Relaxed surfaces of CaY3O2N2 (I4/mmm)

Miller indices refer to the conventional cell with roughly a = 4.8 Å, c = 9.7 Å. A slab's termination, or an adsorbate's site, needn't be the most stable one. Unless it was free, the lattice is the bulk crystal's, which may come from another functional.

A (001) slab (3 Ca, 6 N, 6 O and 9 Y atoms), relaxed in r2SCAN with the first 8 atoms held:
24
Lattice="4.8349 0 0 0 4.8349 0 0 0 27.5114" pbc="T T F"
N 2.417 2.417 12.51
N 0 0 12.635
Y 2.417 0 12.572
Y 0 2.417 12.572
Y 0 0 15.002
O 2.417 0 15.002
O 0 2.417 15.002
Ca 2.417 2.417 15.002
N 0 0 7.728
Y 2.417 0 7.724
Y 0 2.417 7.724
N 2.417 2.417 7.843
Ca 0 0 10.144
O 2.417 0 10.094
O 0 2.417 10.094
Y 2.417 2.417 10.149
N 0 0 17.384
Y 2.417 0 17.425
Y 0 2.417 17.425
N 2.417 2.417 17.589
O 2.417 0 19.76
O 0 2.417 19.76
Y 2.417 2.417 19.804
Ca 0 0 19.884

A (100) slab (5 Ca, 10 N, 10 O and 15 Y atoms), relaxed in r2SCAN:
40
Lattice="4.8349 0 0 0 9.7191 0 0 0 24.9699" pbc="T T F"
Ca 0 0 7.558
Y 2.417 2.421 7.733
N 0 2.519 7.709
Y 0 4.86 7.693
O 2.417 4.86 7.716
N 0 7.2 7.709
Y 2.417 7.298 7.733
O 2.417 0 7.771
O 0 0 10.046
N 2.417 2.382 10.004
O 0 4.86 10.033
N 2.417 7.337 10.004
Y 2.417 0 10.086
Y 0 2.411 10.081
Ca 2.417 4.86 10.095
Y 0 7.308 10.081
Ca 0 0 12.485
O 2.417 0 12.485
Y 2.417 2.427 12.485
N 0 2.492 12.485
Y 0 4.86 12.485
O 2.417 4.86 12.485
N 0 7.227 12.485
Y 2.417 7.292 12.485
O 0 0 14.924
Y 2.417 0 14.884
Y 0 2.411 14.889
O 0 4.86 14.936
Ca 2.417 4.86 14.875
Y 0 7.308 14.889
N 2.417 2.382 14.966
N 2.417 7.337 14.966
O 2.417 0 17.199
Y 2.417 2.421 17.236
Y 2.417 7.298 17.236
N 0 2.519 17.261
Y 0 4.86 17.277
O 2.417 4.86 17.254
N 0 7.2 17.261
Ca 0 0 17.412

A (105) slab (12 Ca, 24 N, 24 O and 36 Y atoms), relaxed in r2SCAN:
96
Lattice="4.8349 0 0 0 26.0552 0 0 0 26.1211" pbc="T T F"
Ca 0 25.883 7.592
O 2.417 25.748 7.828
Y 2.417 5.173 8.119
Y 0 18.188 8.115
N 0 5.277 8.313
N 2.417 18.24 8.306
Y 0 10.683 8.594
Y 2.417 23.755 8.633
O 2.417 10.613 8.728
O 0 23.817 8.668
Y 2.417 16.108 9.019
N 0 16.2 9.044
Y 0 3.165 9.054
N 2.417 3.23 9.063
Ca 0 21.606 9.439
Ca 2.417 8.569 9.525
O 0 8.647 9.58
O 2.417 21.602 9.589
Y 2.417 0.892 9.754
N 0 0.895 9.862
Y 0 13.995 9.877
N 2.417 14.022 10.09
O 2.417 6.308 10.235
Y 0 6.367 10.247
O 0 19.322 10.192
Y 2.417 19.364 10.226
N 0 11.653 10.593
Y 2.417 11.728 10.701
N 2.417 24.657 10.711
Y 0 24.716 10.816
O 0 4.009 11.271
Ca 2.417 4.054 11.287
Ca 0 17.1 11.281
O 2.417 17.064 11.271
N 0 22.467 11.739
Y 2.417 22.452 11.729
Y 0 9.465 11.755
N 2.417 9.479 11.793
Y 0 1.776 12.147
O 2.417 1.785 12.137
O 0 14.824 12.148
Y 2.417 14.841 12.187
N 0 7.175 12.542
N 2.417 20.188 12.545
Y 2.417 7.206 12.643
Y 0 20.218 12.624
Ca 0 12.599 13.069
O 2.417 12.601 13.064
O 0 25.621 13.058
Ca 2.417 25.623 13.053
Y 0 4.961 13.478
Y 2.417 18.004 13.497
N 2.417 4.992 13.579
N 0 18.034 13.576
Y 0 23.381 13.934
O 0 10.382 13.985
Y 2.417 10.391 13.974
O 2.417 23.398 13.973
N 0 2.688 14.328
Y 2.417 2.702 14.366
Y 0 15.771 14.392
N 2.417 15.755 14.382
Ca 0 8.113 14.834
Ca 2.417 21.123 14.84
O 2.417 8.158 14.85
O 0 21.158 14.85
Y 2.417 13.507 15.305
Y 0 0.439 15.42
N 0 13.565 15.41
N 2.417 0.514 15.528
Y 2.417 5.8 15.874
O 0 5.86 15.886
Y 0 18.858 15.895
O 2.417 18.9 15.929
N 0 24.201 16.031
Y 2.417 24.227 16.245
N 2.417 11.272 16.26
Y 0 11.275 16.368
O 2.417 3.52 16.541
O 0 16.62 16.533
Ca 0 3.598 16.596
Ca 2.417 16.616 16.682
N 0 8.937 17.058
Y 2.417 9.002 17.067
N 2.417 22.022 17.077
Y 0 22.115 17.102
O 0 1.554 17.393
Y 2.417 1.484 17.527
O 2.417 14.406 17.453
Y 0 14.468 17.488
N 2.417 6.89 17.808
N 0 19.982 17.816
Y 0 6.994 18.002
Y 2.417 20.034 18.006
O 0 12.475 18.293
Ca 2.417 12.34 18.529
